Relaxed structures from a DFT study of EtOH adsorbed on hydroxylated monoclinic HfO2(-111), with 2.3 terminal OH, 2.3 bridging OH and 2.3 H2O per nm²

They can include metastable forms and reference structures, such as a clean host or a free molecule. Learned potentials proposed many of the starting structures, and made any amorphous part.

A slab (C2H30Hf36O85), relaxed in r2SCAN+rVV10 with the first 54 atoms held:
153
Lattice="11.8704 0 0 -4.9449 11.0328 0 0 0 32" pbc="T T F"
H 5.781 0.335 5.001
H 0.175 4.016 5.002
H 6.436 7.677 5
H 2.74 1.61 5.149
H 3.403 8.965 5.148
O 3.085 2.509 5.249
H 2.27 3.106 5.204
H 9.008 5.277 5.155
O -2.521 6.178 5.25
H 8.532 6.772 5.204
O 3.746 9.864 5.249
H 2.93 10.46 5.204
O 6.57 0.337 5.549
O 7.226 7.679 5.548
O 0.965 4.016 5.55
H 7.351 2.435 5.778
H 1.745 6.111 5.779
H -3.86 9.795 5.774
O 7.866 3.129 6.224
O 2.26 6.805 6.224
O -3.345 10.486 6.223
O 10.631 0.476 6.784
O 5.026 4.154 6.785
O -0.58 7.831 6.784
O 4.208 0.469 6.934
O -1.397 4.146 6.936
O 4.867 7.824 6.936
Hf 9.511 2.274 7.338
Hf 3.906 5.952 7.338
Hf -1.699 9.63 7.337
Hf 3.778 2.548 7.42
Hf -1.828 6.225 7.42
Hf 4.438 9.903 7.42
O 8.237 0.675 7.487
O 2.632 4.353 7.487
O -2.974 8.031 7.483
Hf 6.253 0.118 7.598
O 1.75 1.951 7.561
Hf 0.649 3.796 7.598
O 8.016 5.628 7.565
Hf 6.913 7.473 7.598
O 2.41 9.307 7.561
Hf 0.501 0.396 7.899
Hf 6.766 4.074 7.9
Hf 1.161 7.751 7.899
O 5.815 2.093 8.199
O 0.21 5.771 8.199
O 6.476 9.449 8.198
O -0.583 2.231 8.48
O 5.682 5.909 8.48
O 0.077 9.586 8.479
O 8.479 3.11 8.806
O 2.873 6.789 8.806
O -2.731 10.466 8.805
O 3.742 2.85 9.46
O -1.867 6.519 9.457
O 4.397 10.206 9.459
O 6.62 0.162 9.841
O 1.013 3.841 9.843
O 7.277 7.516 9.835
O 0.203 0.295 10.023
O 6.47 3.969 10.022
O 0.864 7.646 10.021
Hf 5.464 1.995 10.36
Hf -0.142 5.669 10.357
Hf 6.121 9.351 10.356
O 4.209 0.412 10.601
Hf -0.267 2.296 10.645
O -1.398 4.09 10.612
Hf 5.998 5.969 10.612
O 4.863 7.768 10.599
Hf 0.396 9.647 10.616
O 9.646 1.683 10.823
Hf 8.515 3.484 10.815
O 4.04 5.359 10.816
Hf 2.903 7.161 10.808
O -1.563 9.038 10.807
Hf -2.701 10.842 10.805
Hf 8.391 0.1 11.04
Hf 2.787 3.775 11.039
Hf -2.82 7.463 11.027
O 1.779 1.806 11.385
O 8.034 5.481 11.39
O 2.429 9.156 11.395
O 7.238 1.943 11.576
O 1.623 5.614 11.581
O -3.98 9.299 11.561
O 4.512 2.913 11.943
O -1.087 6.608 11.935
O 5.167 10.273 11.937
O 6.011 6.329 12.624
O 0.413 9.995 12.632
O -0.244 2.63 12.662
O 3.221 7.218 12.942
O -2.365 10.888 12.935
O 8.855 3.562 12.976
O 2.438 3.675 13.189
O -3.176 7.374 13.156
O 3.077 11.021 13.187
Hf 1.486 1.688 13.509
Hf 7.732 5.389 13.506
Hf 2.143 9.052 13.523
O 0.242 0.122 13.849
Hf 7.611 1.97 13.798
O 6.496 3.824 13.827
Hf 1.982 5.636 13.801
Hf -3.617 9.32 13.793
O 5.628 1.411 13.935
O -0.011 5.085 13.938
O 0.896 7.492 13.877
O 6.27 8.757 13.905
Hf 4.477 3.221 13.973
Hf -1.134 6.925 13.951
Hf 5.13 10.573 13.965
Hf 4.985 7.179 14.096
Hf -0.606 10.859 14.099
Hf -1.273 3.494 14.189
O 9.649 1.574 14.439
O 4.023 5.301 14.486
O -1.571 8.976 14.493
O 3.236 1.618 14.629
O 9.451 5.395 14.627
O 3.88 8.975 14.641
O 0.465 2.586 15.18
O 6.64 6.33 15.2
O 1.046 9.999 15.206
H 0.974 3.269 15.643
H 7.156 7.046 15.615
H 1.57 10.683 15.651
O -3.94 9.033 15.846
O 7.325 1.846 15.858
O 1.668 5.405 15.867
O 5.182 3.293 16.15
H 11.181 0.467 16.183
H 6.021 2.724 16.183
H 5.502 4.205 16.218
H 0.388 6.314 16.177
O -0.463 6.869 16.176
H 6.641 9.99 16.188
O 5.849 10.613 16.152
H -2.043 4.739 16.31
H -0.166 7.78 16.314
H 8.138 1.916 16.368
O 10.144 3.819 16.416
H 2.477 5.438 16.385
H -3.136 9.045 16.373
C -0.977 3.643 17.635
H -0.042 4.205 17.56
H -0.738 2.581 17.677
C -1.799 4.085 18.821
H -2.035 5.149 18.752
H 9.138 3.523 18.88
H -1.24 3.925 19.744

A slab (C2H30Hf36O85), relaxed in r2SCAN+rVV10 with the first 54 atoms held:
153
Lattice="11.8704 0 0 -4.9449 11.0328 0 0 0 32" pbc="T T F"
H 5.781 0.335 5.001
H 0.175 4.016 5.002
H 6.436 7.677 5
H 2.74 1.61 5.149
H 3.403 8.965 5.148
O 3.085 2.509 5.249
H 2.27 3.106 5.204
H 9.008 5.277 5.155
O -2.521 6.178 5.25
H 8.532 6.772 5.204
O 3.746 9.864 5.249
H 2.93 10.46 5.204
O 6.57 0.337 5.549
O 7.226 7.679 5.548
O 0.965 4.016 5.55
H 7.351 2.435 5.778
H 1.745 6.111 5.779
H -3.86 9.795 5.774
O 7.866 3.129 6.224
O 2.26 6.805 6.224
O -3.345 10.486 6.223
O 10.631 0.476 6.784
O 5.026 4.154 6.785
O -0.58 7.831 6.784
O 4.208 0.469 6.934
O -1.397 4.146 6.936
O 4.867 7.824 6.936
Hf 9.511 2.274 7.338
Hf 3.906 5.952 7.338
Hf -1.699 9.63 7.337
Hf 3.778 2.548 7.42
Hf -1.828 6.225 7.42
Hf 4.438 9.903 7.42
O 8.237 0.675 7.487
O 2.632 4.353 7.487
O -2.974 8.031 7.483
Hf 6.253 0.118 7.598
O 1.75 1.951 7.561
Hf 0.649 3.796 7.598
O 8.016 5.628 7.565
Hf 6.913 7.473 7.598
O 2.41 9.307 7.561
Hf 0.501 0.396 7.899
Hf 6.766 4.074 7.9
Hf 1.161 7.751 7.899
O 5.815 2.093 8.199
O 0.21 5.771 8.199
O 6.476 9.449 8.198
O -0.583 2.231 8.48
O 5.682 5.909 8.48
O 0.077 9.586 8.479
O 8.479 3.11 8.806
O 2.873 6.789 8.806
O -2.731 10.466 8.805
O 3.741 2.848 9.46
O -1.867 6.518 9.457
O 4.397 10.203 9.458
O 6.62 0.162 9.841
O 1.012 3.84 9.843
O 7.277 7.516 9.835
O 0.203 0.296 10.023
O 6.47 3.968 10.021
O 0.864 7.645 10.02
Hf 5.463 1.995 10.36
Hf -0.142 5.668 10.357
Hf 6.122 9.35 10.356
O 4.209 0.413 10.604
Hf -0.267 2.296 10.647
O -1.398 4.09 10.614
Hf 5.998 5.968 10.613
O 4.864 7.768 10.603
Hf 0.395 9.646 10.616
O 9.645 1.682 10.821
Hf 8.516 3.483 10.815
O 4.039 5.359 10.813
Hf 2.903 7.16 10.809
O -1.564 9.038 10.806
Hf -2.701 10.843 10.805
Hf 8.391 0.099 11.038
Hf 2.787 3.776 11.04
Hf -2.819 7.461 11.027
O 1.777 1.806 11.389
O 8.035 5.479 11.391
O 2.43 9.154 11.394
O 7.238 1.943 11.577
O 1.623 5.613 11.579
O -3.98 9.299 11.562
O 4.514 2.92 11.942
O -1.087 6.606 11.934
O 5.169 10.276 11.935
O 6.01 6.318 12.625
O 0.41 9.99 12.631
O -0.248 2.629 12.666
O 3.223 7.215 12.942
O -2.369 10.89 12.934
O 8.852 3.558 12.977
O 2.437 3.675 13.189
O -3.176 7.371 13.155
O 3.076 11.017 13.182
Hf 1.482 1.691 13.514
Hf 7.735 5.386 13.509
Hf 2.142 9.051 13.522
Hf 7.61 1.963 13.797
Hf 1.983 5.636 13.802
Hf -3.618 9.318 13.79
O 0.244 0.121 13.863
O 5.622 1.409 13.918
O 6.503 3.818 13.851
O -0.008 5.084 13.941
O 0.896 7.491 13.87
O 6.269 8.754 13.895
Hf 4.477 3.219 13.972
Hf -1.135 6.922 13.953
Hf 5.128 10.569 13.962
Hf 4.987 7.175 14.095
Hf -0.608 10.858 14.095
Hf -1.28 3.5 14.192
O 9.647 1.567 14.437
O 4.029 5.296 14.485
O -1.574 8.978 14.49
O 3.235 1.619 14.631
O -2.413 5.392 14.625
O 3.88 8.974 14.64
O 0.457 2.592 15.191
O 6.646 6.335 15.2
O 1.044 10.002 15.202
H 0.961 3.286 15.644
H 7.16 7.06 15.604
H 1.566 10.697 15.639
O -3.946 9.002 15.84
O 7.307 1.764 15.852
O 1.683 5.418 15.866
H 11.217 0.44 16.157
H 5.998 2.682 16.194
O 5.177 3.269 16.158
H 5.518 4.173 16.226
H 0.38 6.339 16.189
O -0.455 6.91 16.171
H 6.63 9.959 16.19
O 5.852 10.6 16.154
H -0.136 7.818 16.274
H 8.124 1.788 16.358
O 10.073 3.749 16.393
H 9.747 4.664 16.438
H 2.499 5.445 16.373
H -3.141 9.009 16.366
H -0.891 2.276 17.431
C -1.392 3.214 17.666
H 0.418 4.37 17.807
H 9.577 2.993 18.245
C -0.474 4.162 18.399
H -0.976 5.11 18.603
H -0.174 3.723 19.352

A slab (C2H30Hf36O85), relaxed in r2SCAN+rVV10 with the first 54 atoms held:
153
Lattice="11.8704 0 0 -4.9449 11.0328 0 0 0 32" pbc="T T F"
H 5.781 0.335 5.001
H 0.175 4.016 5.002
H 6.436 7.677 5
H 2.74 1.61 5.149
H 3.403 8.965 5.148
O 3.085 2.509 5.249
H 2.27 3.106 5.204
H 9.008 5.277 5.155
O -2.521 6.178 5.25
H 8.532 6.772 5.204
O 3.746 9.864 5.249
H 2.93 10.46 5.204
O 6.57 0.337 5.549
O 7.226 7.679 5.548
O 0.965 4.016 5.55
H 7.351 2.435 5.778
H 1.745 6.111 5.779
H -3.86 9.795 5.774
O 7.866 3.129 6.224
O 2.26 6.805 6.224
O -3.345 10.486 6.223
O 10.631 0.476 6.784
O 5.026 4.154 6.785
O -0.58 7.831 6.784
O 4.208 0.469 6.934
O -1.397 4.146 6.936
O 4.867 7.824 6.936
Hf 9.511 2.274 7.338
Hf 3.906 5.952 7.338
Hf -1.699 9.63 7.337
Hf 3.778 2.548 7.42
Hf -1.828 6.225 7.42
Hf 4.438 9.903 7.42
O 8.237 0.675 7.487
O 2.632 4.353 7.487
O -2.974 8.031 7.483
Hf 6.253 0.118 7.598
O 1.75 1.951 7.561
Hf 0.649 3.796 7.598
O 8.016 5.628 7.565
Hf 6.913 7.473 7.598
O 2.41 9.307 7.561
Hf 0.501 0.396 7.899
Hf 6.766 4.074 7.9
Hf 1.161 7.751 7.899
O 5.815 2.093 8.199
O 0.21 5.771 8.199
O 6.476 9.449 8.198
O -0.583 2.231 8.48
O 5.682 5.909 8.48
O 0.077 9.586 8.479
O 8.479 3.11 8.806
O 2.873 6.789 8.806
O -2.731 10.466 8.805
O 3.742 2.849 9.459
O -1.868 6.519 9.457
O 4.397 10.206 9.459
O 6.621 0.163 9.841
O 1.013 3.839 9.843
O 7.277 7.517 9.836
O 0.203 0.295 10.023
O 6.47 3.968 10.022
O 0.864 7.646 10.021
Hf 5.465 1.994 10.36
Hf -0.143 5.669 10.357
Hf 6.12 9.351 10.357
O 4.208 0.412 10.6
Hf -0.266 2.296 10.646
O -1.397 4.09 10.614
Hf 5.998 5.968 10.612
O 4.862 7.769 10.599
Hf 0.395 9.648 10.616
O 9.646 1.683 10.822
Hf 8.516 3.483 10.816
O 4.04 5.358 10.815
Hf 2.903 7.161 10.807
O -1.563 9.039 10.807
Hf -2.701 10.843 10.805
Hf 8.392 0.101 11.042
Hf 2.788 3.774 11.037
Hf -2.82 7.463 11.027
O 1.776 1.806 11.387
O 8.035 5.48 11.39
O 2.43 9.157 11.394
O 7.239 1.943 11.577
O 1.622 5.613 11.578
O -3.98 9.3 11.563
O 4.512 2.908 11.942
O -1.088 6.609 11.934
O 5.17 10.276 11.938
O 6.012 6.328 12.621
O 0.413 10 12.631
O -0.249 2.623 12.666
O 3.219 7.215 12.937
O -2.367 10.889 12.935
O 8.859 3.561 12.982
O 2.439 3.676 13.184
O -3.175 7.372 13.157
O 3.079 11.023 13.191
Hf 1.486 1.69 13.514
Hf 7.732 5.389 13.506
Hf 2.142 9.051 13.519
Hf 7.615 1.971 13.803
O 6.494 3.825 13.816
Hf 1.98 5.636 13.793
Hf -3.618 9.321 13.795
O 0.245 0.124 13.88
O 5.633 1.411 13.948
O -0.018 5.089 13.933
O 0.895 7.492 13.87
O 6.27 8.755 13.897
Hf 4.478 3.223 13.973
Hf -1.137 6.924 13.951
Hf 5.132 10.571 13.969
Hf 4.984 7.178 14.092
Hf -0.607 10.86 14.099
Hf -1.267 3.488 14.198
O 9.656 1.57 14.45
O 4.021 5.302 14.481
O -1.573 8.98 14.492
O 3.24 1.619 14.627
O 9.447 5.395 14.639
O 3.876 8.969 14.632
O 0.494 2.63 15.171
O 6.637 6.33 15.198
O 1.041 9.988 15.206
H 0.998 3.341 15.603
H 7.153 7.046 15.611
H 1.567 10.661 15.665
O -3.947 9.009 15.844
O 7.34 1.893 15.863
O 1.667 5.386 15.858
O 5.18 3.311 16.146
H 6.025 2.751 16.186
H 5.489 4.227 16.213
H -2.089 4.726 16.249
H 0.384 6.328 16.178
O -0.454 6.895 16.169
H 6.614 9.927 16.19
O 5.789 10.509 16.162
H 11.052 0.375 16.322
H -0.142 7.804 16.285
H 8.152 1.989 16.37
O 10.133 3.829 16.444
H 2.479 5.41 16.372
H -3.147 9.02 16.378
H -0.099 1.881 17.449
H -0.026 4.329 17.507
C -0.98 3.82 17.676
C -0.77 2.4 18.133
H 10.153 1.862 18.198
H -1.553 4.389 18.411
H -0.309 2.397 19.122

A slab (C2H30Hf36O85), relaxed in r2SCAN+rVV10 with the first 54 atoms held:
153
Lattice="11.8704 0 0 -4.9449 11.0328 0 0 0 32" pbc="T T F"
H 5.781 0.335 5.001
H 0.175 4.016 5.002
H 6.436 7.677 5
H 2.74 1.61 5.149
H 3.403 8.965 5.148
O 3.085 2.509 5.249
H 2.27 3.106 5.204
H 9.008 5.277 5.155
O -2.521 6.178 5.25
H 8.532 6.772 5.204
O 3.746 9.864 5.249
H 2.93 10.46 5.204
O 6.57 0.337 5.549
O 7.226 7.679 5.548
O 0.965 4.016 5.55
H 7.351 2.435 5.778
H 1.745 6.111 5.779
H -3.86 9.795 5.774
O 7.866 3.129 6.224
O 2.26 6.805 6.224
O -3.345 10.486 6.223
O 10.631 0.476 6.784
O 5.026 4.154 6.785
O -0.58 7.831 6.784
O 4.208 0.469 6.934
O -1.397 4.146 6.936
O 4.867 7.824 6.936
Hf 9.511 2.274 7.338
Hf 3.906 5.952 7.338
Hf -1.699 9.63 7.337
Hf 3.778 2.548 7.42
Hf -1.828 6.225 7.42
Hf 4.438 9.903 7.42
O 8.237 0.675 7.487
O 2.632 4.353 7.487
O -2.974 8.031 7.483
Hf 6.253 0.118 7.598
O 1.75 1.951 7.561
Hf 0.649 3.796 7.598
O 8.016 5.628 7.565
Hf 6.913 7.473 7.598
O 2.41 9.307 7.561
Hf 0.501 0.396 7.899
Hf 6.766 4.074 7.9
Hf 1.161 7.751 7.899
O 5.815 2.093 8.199
O 0.21 5.771 8.199
O 6.476 9.449 8.198
O -0.583 2.231 8.48
O 5.682 5.909 8.48
O 0.077 9.586 8.479
O 8.479 3.11 8.806
O 2.873 6.789 8.806
O -2.731 10.466 8.805
O 3.738 2.85 9.466
O -1.867 6.521 9.46
O 4.397 10.198 9.459
O 6.617 0.164 9.841
O 1.016 3.839 9.842
O 7.278 7.513 9.839
O 0.207 0.293 10.022
O 6.471 3.97 10.022
O 0.864 7.645 10.022
Hf 5.456 2 10.371
Hf -0.14 5.668 10.361
Hf 6.12 9.349 10.359
O 4.205 0.415 10.609
Hf -0.263 2.294 10.617
O -1.399 4.091 10.608
Hf 6 5.968 10.619
O 4.867 7.769 10.622
Hf 0.396 9.647 10.616
O 9.646 1.684 10.809
Hf 8.51 3.482 10.809
O 4.04 5.364 10.808
Hf 2.901 7.16 10.811
O -1.565 9.036 10.808
Hf -2.7 10.84 10.807
Hf 8.391 0.103 11.038
Hf -2.814 7.452 11.036
Hf 2.794 3.779 11.055
O 1.772 1.806 11.401
O 8.037 5.478 11.4
O 2.43 9.158 11.397
O 7.232 1.941 11.579
O 1.628 5.612 11.578
O -3.979 9.288 11.57
O -1.09 6.599 11.943
O 5.179 10.295 11.935
O 4.522 2.942 11.957
O -0.251 2.643 12.632
O 6.013 6.291 12.638
O 0.406 9.991 12.626
O 8.826 3.542 12.946
O 3.221 7.216 12.944
O -2.384 10.885 12.931
O 2.435 3.678 13.21
O -3.174 7.347 13.184
O 3.094 11.03 13.179
Hf 1.479 1.695 13.524
Hf 7.75 5.37 13.524
Hf 2.131 9.06 13.527
Hf 7.588 1.957 13.813
Hf 1.991 5.643 13.819
Hf -3.62 9.317 13.782
O 0.239 0.133 13.884
O 5.602 1.411 13.883
O 0.006 5.09 13.923
O 0.892 7.495 13.865
O 6.258 8.769 13.869
Hf 4.476 3.225 14.02
O 6.518 3.817 13.96
Hf -1.134 6.902 13.977
Hf 5.126 10.58 13.967
Hf -1.273 3.497 14.1
Hf 4.98 7.184 14.082
Hf -0.617 10.854 14.094
O 9.64 1.622 14.482
O 4.048 5.305 14.496
O -1.584 8.976 14.482
O 3.209 1.601 14.617
O 9.487 5.303 14.64
O 3.88 8.984 14.629
O 0.382 2.647 15.201
O 6.696 6.425 15.198
O 1.043 10.02 15.186
H 7.197 7.203 15.533
H 0.899 3.34 15.646
H 1.561 10.745 15.597
O 7.272 1.5 15.825
O -3.972 8.955 15.825
O 1.68 5.42 15.865
H 5.838 2.419 16.218
O 5.029 2.992 16.18
H 0.363 6.33 16.207
O -0.452 6.926 16.163
H 6.596 9.949 16.199
O 5.814 10.578 16.159
H 11.145 0.427 16.257
H -0.106 7.824 16.271
H 8.077 1.462 16.351
H 2.472 5.434 16.412
H -3.175 8.94 16.364
H 6.085 5.66 16.573
H 5.266 3.828 16.675
H 8.406 4.994 17.091
O 5.689 5.23 17.367
H 7.725 3.466 17.675
C 7.951 4.498 17.952
C 6.689 5.217 18.39
H 6.917 6.249 18.682
H 8.684 4.487 18.761
H 6.236 4.723 19.251
